Relaxed structures from a DFT study of In on Ga's site in InGaZnO4 (P2/m)

They can include metastable forms and reference structures, such as a clean host or a free molecule. Learned potentials proposed many of the starting structures, and made any amorphous part.

A periodic cell (Ga23In25O96Zn24), relaxed in HSE06:
168
Lattice="-9.4983 3.2922 -8.6329 -2.0037 -9.8765 8.6329 -7.7547 6.5843 8.6329" pbc="T T T"
O -11.446 4.939 -5.427
O -8.61 3.29 -5.301
In -10.494 -0.013 -4.252
In -7.625 1.646 -4.311
In -10.494 3.305 -4.251
O -6.654 -0.003 -3.318
O -12.409 3.311 -3.282
O -9.546 -1.659 -3.176
O -9.536 1.646 -3.16
Zn -12.444 0.001 -1.298
Zn -6.698 0.006 -1.329
Ga -3.807 1.657 -1.271
Zn -12.442 3.3 -1.298
Zn -6.692 3.292 -1.325
Zn -12.443 6.589 -1.327
Ga -15.302 8.229 -1.258
Ga -9.548 -1.652 -1.229
Ga -9.549 1.648 -1.221
Ga -9.551 4.943 -1.228
O -4.724 0.028 -1.086
O -10.464 -3.296 -1.04
O -10.458 -0.003 -1.038
O -10.46 3.296 -1.043
O -7.703 -1.648 -0.925
O -7.706 1.65 -0.916
O -13.467 1.651 -0.929
O -13.46 4.947 -0.928
O -3.961 -1.648 0.848
O -9.529 -4.926 0.927
O -9.54 -1.647 0.927
O -3.783 1.643 0.941
O -9.548 1.651 0.929
O -15.278 4.92 0.929
O -9.543 4.94 0.929
O -15.3 8.23 0.937
O -12.537 -3.257 1.046
O -6.801 -3.301 1.042
O -12.541 0.01 1.038
O -0.948 0.151 0.986
O -12.535 3.293 1.037
O -12.54 6.587 1.046
O -6.808 0.006 1.051
O -6.791 3.292 1.053
Ga -7.697 -4.942 1.244
Ga -13.459 -1.628 1.241
Ga -7.697 -1.649 1.242
In -1.938 -1.648 1.231
Ga -13.455 1.653 1.242
Ga -7.706 1.652 1.247
Ga -13.442 4.939 1.243
Zn -10.517 -6.561 1.346
Zn -10.56 -3.291 1.322
Zn -4.843 -3.321 1.337
Zn -10.559 -0.002 1.322
Zn -4.846 0.027 1.335
Zn -10.56 3.297 1.335
Zn -16.267 6.557 1.343
O -7.701 -4.939 3.191
O -7.696 -1.653 3.188
O -13.456 -1.641 3.187
O -13.458 1.649 3.182
O -7.704 1.646 3.192
O -13.453 4.938 3.186
O -7.708 4.936 3.198
O -13.459 8.231 3.185
O -10.606 -3.297 3.311
O -4.845 -3.284 3.325
O -1.944 -1.646 3.314
O -10.603 -0.006 3.304
O -4.843 -0.01 3.323
O -16.362 3.296 3.306
O -10.604 3.294 3.317
O -4.855 3.288 3.31
O -16.368 6.588 3.327
O -10.604 6.579 3.315
In -6.755 -6.583 4.302
In -9.627 -4.939 4.322
In -3.878 -4.94 4.317
In -12.505 -3.287 4.318
In -6.753 -3.294 4.318
In -9.629 -1.65 4.31
In -15.382 -1.645 4.307
In -12.508 -0.002 4.303
In -6.753 -0.002 4.31
In -15.384 1.646 4.309
In -9.63 1.641 4.317
In -3.877 1.649 4.319
In -12.508 3.291 4.315
In -6.755 3.29 4.318
In -15.381 4.937 4.311
In -9.633 4.937 4.337
In -12.509 6.586 4.311
In -3.887 -1.646 4.38
O -8.649 -6.584 5.321
O -2.901 -6.584 5.315
O -14.405 -3.284 5.319
O -8.652 -3.294 5.318
O -14.406 0.001 5.313
O -8.65 -0.01 5.31
O -14.412 3.291 5.31
O -8.653 3.284 5.324
O -5.812 -8.22 5.419
O -5.808 -4.941 5.44
O -2.91 -3.31 5.352
O -11.558 -1.645 5.436
O -17.308 1.65 5.435
O -11.563 1.633 5.417
O -5.805 1.639 5.437
O -11.574 4.938 5.433
O -11.55 -4.925 5.456
O -5.816 -1.648 5.454
Zn -2.945 -6.57 7.301
Zn -8.698 -3.301 7.306
Zn -14.449 -0.003 7.299
Zn -8.698 -0.021 7.297
Zn -14.451 3.285 7.299
Zn -8.689 3.252 7.314
Zn -8.69 6.621 7.314
Ga -5.81 -4.937 7.384
Ga -11.558 -1.65 7.383
Ga -5.813 -1.646 7.401
Ga -17.304 1.645 7.38
Ga -11.562 1.632 7.361
Ga -5.801 1.644 7.382
Ga -11.602 4.937 7.379
O -12.478 3.263 7.54
O -6.72 -6.581 7.596
O -12.47 -3.291 7.591
O -6.721 -3.294 7.592
O -18.202 -0.002 7.566
O -12.472 -0.008 7.59
O -6.72 0.002 7.592
O -6.699 3.291 7.568
O -9.731 4.937 7.646
O -3.981 -8.198 7.67
O -9.712 -4.943 7.706
O -3.973 -4.933 7.709
O -9.72 -1.662 7.696
O -15.467 -1.645 7.708
O -15.464 1.641 7.693
O -9.732 1.609 7.664
O -5.801 -4.936 9.568
O -11.549 -1.65 9.563
O -5.798 -1.65 9.558
O -11.538 1.648 9.567
O -8.703 3.138 9.613
O -8.797 -3.304 9.68
O -14.545 -0.001 9.677
O -8.795 -0.04 9.675
Ga -3.948 -8.174 9.891
Ga -9.706 -4.944 9.888
Ga -9.712 -1.67 9.881
Ga -15.457 -1.646 9.871
Zn -12.564 -0.001 9.947
Ga -9.7 1.586 9.889
Zn -6.814 -6.587 9.952
Zn -12.567 -3.291 9.963
Zn -6.82 -3.294 9.956
Zn -6.817 -0.004 9.951
O -9.711 -1.653 11.826
O -9.703 1.649 11.834
O -6.863 -3.289 11.942
O -12.606 0.004 11.937
In -11.635 -1.645 12.947
In -8.759 -0.004 12.947
In -8.761 -3.294 12.953
O -10.658 -3.288 13.958
O -7.804 -4.94 14.064

A periodic cell (Ga23In25O96Zn24), relaxed in DD-r2SCAN (24.7% exact exchange):
168
Lattice="-9.4467 3.2725 -8.5453 -1.9887 -9.8174 8.5453 -7.7065 6.545 8.5453" pbc="T T T"
O -11.381 4.909 -5.376
O -8.563 3.271 -5.251
In -7.583 1.637 -4.267
In -10.434 -0.013 -4.207
In -10.434 3.286 -4.206
O -6.617 -0.003 -3.281
O -12.338 3.292 -3.244
O -9.491 -1.65 -3.141
O -9.481 1.636 -3.124
Zn -12.369 0.001 -1.275
Zn -6.657 0.006 -1.308
Ga -3.787 1.648 -1.251
Zn -12.367 3.281 -1.275
Zn -6.652 3.272 -1.303
Zn -12.369 6.549 -1.306
Ga -9.493 -1.642 -1.211
Ga -9.495 1.638 -1.202
Ga -9.497 4.914 -1.209
Ga -15.214 8.18 -1.239
O -4.696 0.029 -1.071
O -10.403 -3.276 -1.026
O -10.397 -0.003 -1.024
O -10.398 3.277 -1.029
O -7.659 -1.637 -0.916
O -13.39 1.642 -0.922
O -7.662 1.64 -0.907
O -13.383 4.918 -0.919
O -3.936 -1.637 0.841
O -9.471 -4.896 0.918
O -9.482 -1.637 0.919
O -9.491 1.641 0.922
O -3.759 1.633 0.931
O -15.186 4.89 0.92
O -9.485 4.911 0.921
O -15.209 8.181 0.927
O -6.761 -3.281 1.028
O -12.463 -3.236 1.031
O -12.467 0.011 1.024
O -6.768 0.007 1.037
O -0.94 0.152 0.971
O -12.461 3.273 1.024
O -6.751 3.273 1.039
O -12.466 6.548 1.032
Ga -7.649 -4.912 1.224
Ga -13.378 -1.617 1.223
Ga -7.649 -1.639 1.224
In -1.923 -1.638 1.217
Ga -13.374 1.643 1.224
Ga -7.659 1.642 1.229
Ga -13.361 4.91 1.224
Zn -10.456 -6.522 1.324
Zn -10.5 -3.272 1.301
Zn -4.815 -3.302 1.315
Zn -10.499 -0.002 1.301
Zn -4.818 0.028 1.313
Zn -10.499 3.278 1.314
Zn -16.172 6.519 1.321
O -13.378 1.639 3.147
O -13.38 8.182 3.149
O -7.655 -4.909 3.155
O -13.375 -1.631 3.152
O -7.649 -1.643 3.153
O -7.657 1.636 3.157
O -13.373 4.909 3.151
O -7.662 4.906 3.164
O -10.542 -3.277 3.274
O -4.814 -3.263 3.288
O -1.93 -1.636 3.283
O -10.539 -0.006 3.268
O -4.812 -0.011 3.286
O -16.265 3.276 3.268
O -10.54 3.274 3.281
O -4.825 3.269 3.272
O -16.272 6.549 3.29
O -10.54 6.54 3.279
In -6.713 -6.543 4.258
In -9.569 -4.909 4.277
In -3.853 -4.91 4.273
In -12.43 -3.267 4.274
In -6.711 -3.274 4.273
In -15.291 -1.635 4.263
In -9.57 -1.64 4.267
In -3.862 -1.636 4.339
In -12.433 -0.002 4.26
In -6.711 -0.002 4.266
In -15.293 1.637 4.266
In -9.572 1.632 4.274
In -3.853 1.639 4.275
In -12.434 3.271 4.271
In -6.713 3.27 4.275
In -15.289 4.907 4.267
In -9.575 4.908 4.295
In -12.434 6.547 4.267
O -8.596 -6.544 5.271
O -2.881 -6.544 5.265
O -14.319 -3.264 5.269
O -8.599 -3.274 5.268
O -2.891 -3.291 5.302
O -14.32 0.001 5.263
O -8.597 -0.01 5.26
O -14.326 3.272 5.259
O -8.6 3.264 5.274
O -5.776 -8.17 5.367
O -11.48 -4.894 5.405
O -5.773 -4.911 5.388
O -11.488 -1.635 5.385
O -5.781 -1.638 5.402
O -17.205 1.64 5.382
O -11.494 1.623 5.366
O -5.769 1.629 5.385
O -11.506 4.909 5.381
Zn -2.922 -6.529 7.235
Zn -8.642 -3.282 7.24
Zn -14.36 -0.002 7.233
Zn -8.642 -0.022 7.232
Zn -8.633 3.232 7.247
Zn -14.362 3.266 7.233
Zn -8.634 6.582 7.248
Ga -5.775 -4.907 7.316
Ga -11.49 -1.64 7.314
Ga -5.778 -1.636 7.332
Ga -17.202 1.636 7.311
Ga -11.493 1.623 7.294
Ga -5.765 1.634 7.314
Ga -11.534 4.909 7.308
O -6.678 -6.54 7.523
O -12.394 -3.271 7.519
O -6.678 -3.274 7.519
O -18.092 -0.002 7.492
O -12.396 -0.008 7.517
O -6.677 0.002 7.519
O -12.402 3.243 7.468
O -6.655 3.272 7.495
O -3.956 -8.147 7.592
O -9.654 -4.914 7.628
O -3.948 -4.903 7.63
O -9.661 -1.653 7.618
O -15.375 -1.635 7.629
O -15.372 1.632 7.614
O -9.673 1.598 7.587
O -9.673 4.908 7.562
O -5.762 -4.906 9.472
O -11.476 -1.64 9.467
O -5.759 -1.639 9.463
O -11.465 1.639 9.47
O -8.647 3.118 9.512
O -8.742 -3.284 9.578
O -14.456 0 9.576
O -8.739 -0.041 9.573
Ga -3.919 -8.123 9.783
Zn -6.772 -6.547 9.843
Ga -9.643 -4.915 9.782
Zn -6.778 -3.274 9.847
Ga -9.649 -1.66 9.775
Ga -15.361 -1.636 9.765
Zn -12.488 -0.001 9.838
Zn -6.775 -0.003 9.842
Ga -9.638 1.576 9.781
Zn -12.492 -3.271 9.854
O -9.649 -1.643 11.703
O -9.641 1.64 11.711
O -6.818 -3.269 11.817
O -12.527 0.005 11.812
In -8.704 -3.274 12.822
In -11.562 -1.635 12.816
In -8.702 -0.004 12.815
O -10.59 -3.267 13.82
O -7.753 -4.91 13.924

A periodic cell (Ga23In25O96Zn24), relaxed in r2SCAN:
168
Lattice="-9.5138 3.2959 -8.5977 -2.0024 -9.8877 8.5977 -7.7605 6.5918 8.5977" pbc="T T T"
O -11.462 4.943 -5.413
O -8.623 3.294 -5.29
In -7.636 1.648 -4.293
In -10.508 -0.014 -4.231
In -10.508 3.311 -4.23
O -6.664 -0.003 -3.294
O -12.426 3.316 -3.256
O -9.557 -1.663 -3.157
O -9.547 1.648 -3.14
Zn -12.457 0.002 -1.28
Zn -6.704 0.006 -1.313
Ga -3.815 1.66 -1.254
Zn -12.455 3.304 -1.28
Zn -6.7 3.296 -1.309
Zn -12.456 6.596 -1.311
Ga -9.561 -1.654 -1.215
Ga -9.563 1.65 -1.206
Ga -9.565 4.949 -1.213
Ga -15.322 8.239 -1.243
O -4.735 0.03 -1.074
O -10.482 -3.299 -1.026
O -10.475 -0.003 -1.026
O -10.476 3.301 -1.031
O -7.71 -1.649 -0.919
O -13.482 1.654 -0.924
O -7.713 1.652 -0.91
O -13.474 4.954 -0.921
O -3.97 -1.649 0.845
O -9.541 -4.931 0.921
O -9.551 -1.649 0.923
O -3.789 1.645 0.932
O -9.561 1.653 0.925
O -15.297 4.926 0.923
O -9.555 4.946 0.925
O -15.318 8.239 0.93
O -12.545 -3.26 1.033
O -6.803 -3.304 1.029
O -12.549 0.011 1.025
O -6.81 0.007 1.039
O -0.94 0.154 0.968
O -12.544 3.297 1.025
O -6.794 3.297 1.041
O -12.548 6.595 1.034
Ga -7.702 -4.947 1.227
Ga -7.701 -1.65 1.228
Ga -13.472 -1.629 1.226
In -1.936 -1.649 1.223
Ga -13.467 1.655 1.228
Ga -7.711 1.654 1.234
Ga -13.454 4.945 1.228
Zn -10.528 -6.57 1.33
Zn -10.573 -3.295 1.305
Zn -4.848 -3.326 1.321
Zn -10.572 -0.002 1.306
Zn -4.851 0.029 1.319
Zn -10.572 3.301 1.32
Zn -16.285 6.566 1.327
O -7.709 -4.944 3.171
O -7.704 -1.654 3.169
O -13.47 -1.642 3.168
O -7.712 1.648 3.174
O -13.472 1.651 3.163
O -13.468 4.944 3.167
O -7.717 4.942 3.181
O -13.475 8.241 3.166
O -10.616 -3.301 3.287
O -4.847 -3.286 3.302
O -1.944 -1.647 3.304
O -10.613 -0.006 3.281
O -4.846 -0.011 3.3
O -16.379 3.3 3.281
O -10.614 3.298 3.295
O -4.859 3.292 3.285
O -16.387 6.596 3.303
O -10.614 6.587 3.293
In -6.76 -6.59 4.284
In -9.636 -4.944 4.303
In -3.88 -4.945 4.299
In -12.518 -3.291 4.299
In -6.758 -3.298 4.3
In -9.638 -1.652 4.293
In -15.399 -1.646 4.289
In -12.52 -0.002 4.287
In -6.758 -0.002 4.292
In -15.401 1.649 4.292
In -9.64 1.643 4.301
In -3.879 1.651 4.3
In -12.522 3.294 4.297
In -6.76 3.294 4.302
In -15.397 4.943 4.292
In -9.642 4.943 4.323
In -12.522 6.595 4.293
In -3.89 -1.647 4.367
O -8.657 -6.591 5.31
O -2.901 -6.59 5.304
O -14.42 -3.287 5.307
O -8.66 -3.298 5.307
O -2.912 -3.315 5.342
O -14.421 0.001 5.301
O -8.658 -0.01 5.299
O -14.428 3.295 5.298
O -8.661 3.286 5.314
O -5.816 -8.228 5.403
O -11.56 -4.928 5.441
O -5.813 -4.946 5.424
O -11.569 -1.647 5.421
O -5.822 -1.649 5.438
O -11.574 1.634 5.402
O -5.809 1.64 5.421
O -17.326 1.653 5.418
O -11.587 4.944 5.416
Zn -2.942 -6.575 7.281
Zn -8.703 -3.306 7.287
Zn -14.462 -0.002 7.28
Zn -8.703 -0.023 7.278
Ga -11.576 1.634 7.343
Zn -14.464 3.289 7.28
Zn -8.694 3.254 7.296
Zn -8.695 6.631 7.296
Ga -5.817 -4.942 7.365
Ga -11.572 -1.652 7.363
Ga -5.819 -1.647 7.381
Ga -17.324 1.647 7.359
Ga -5.807 1.646 7.362
Ga -11.617 4.944 7.356
O -18.224 -0.002 7.542
O -12.495 3.266 7.517
O -6.706 3.296 7.545
O -3.981 -8.203 7.643
O -6.731 -6.587 7.574
O -12.487 -3.295 7.57
O -6.731 -3.297 7.57
O -12.489 -0.008 7.569
O -6.73 0.003 7.571
O -9.739 1.607 7.638
O -9.739 4.943 7.607
O -9.719 -4.949 7.678
O -3.973 -4.938 7.679
O -9.726 -1.665 7.667
O -15.479 -1.647 7.678
O -15.478 1.643 7.664
O -5.805 -4.942 9.527
O -11.56 -1.652 9.522
O -5.802 -1.651 9.519
O -11.55 1.65 9.524
O -8.798 -3.308 9.632
O -14.553 0 9.629
O -8.795 -0.041 9.627
O -8.701 3.139 9.561
Ga -3.946 -8.181 9.837
Ga -9.71 -4.95 9.839
Ga -9.716 -1.673 9.831
Ga -15.468 -1.647 9.821
Ga -9.705 1.587 9.834
Zn -6.82 -6.593 9.901
Zn -12.579 -3.295 9.912
Zn -6.825 -3.297 9.904
Zn -12.576 -0.001 9.896
Zn -6.822 -0.003 9.899
O -9.717 -1.655 11.771
O -9.709 1.653 11.778
O -6.865 -3.293 11.883
O -12.615 0.005 11.877
In -8.765 -3.297 12.902
In -11.643 -1.647 12.895
In -8.763 -0.004 12.891
O -10.665 -3.29 13.913
O -7.806 -4.945 14.012
